Relaxed surfaces of AlSbCdS (Pca21)

Miller indices refer to the conventional cell with roughly a = 7.4 Å, b = 8.4 Å, c = 7.0 Å. A slab's termination, or an adsorbate's site, needn't be the most stable one. Unless it was free, the lattice is the bulk crystal's, which may come from another functional.

A (010) slab (8 Al, 8 Cd, 8 S and 8 Sb atoms), relaxed in r2SCAN:
32
Lattice="7.0284 0 0 0 7.3773 0 0 0 29.0309" pbc="T T F"
S 2.796 0.543 7.144
S 6.311 3.146 7.144
Cd 0.393 0.954 7.737
Cd 3.907 2.735 7.737
Al 6.837 4.141 9.107
Al 3.323 6.925 9.107
Sb 2.441 4.434 9.315
Sb 5.955 6.632 9.315
Sb 2.446 0.723 11.346
Sb 5.961 2.966 11.346
Al 6.833 0.46 11.522
Al 3.319 3.229 11.522
Cd 0.147 4.367 13.391
Cd 3.661 6.699 13.391
S 2.754 4.248 13.497
S 6.268 6.817 13.497
S 2.754 0.56 15.534
S 6.268 3.129 15.534
Cd 0.147 0.679 15.64
Cd 3.661 3.01 15.64
Al 6.833 4.148 17.509
Al 3.319 6.918 17.509
Sb 2.446 4.411 17.685
Sb 5.961 6.655 17.685
Sb 2.441 0.745 19.716
Sb 5.955 2.944 19.716
Al 6.837 0.452 19.924
Al 3.323 3.237 19.924
Cd 0.393 4.643 21.294
Cd 3.907 6.423 21.294
S 2.796 4.231 21.887
S 6.311 6.835 21.887
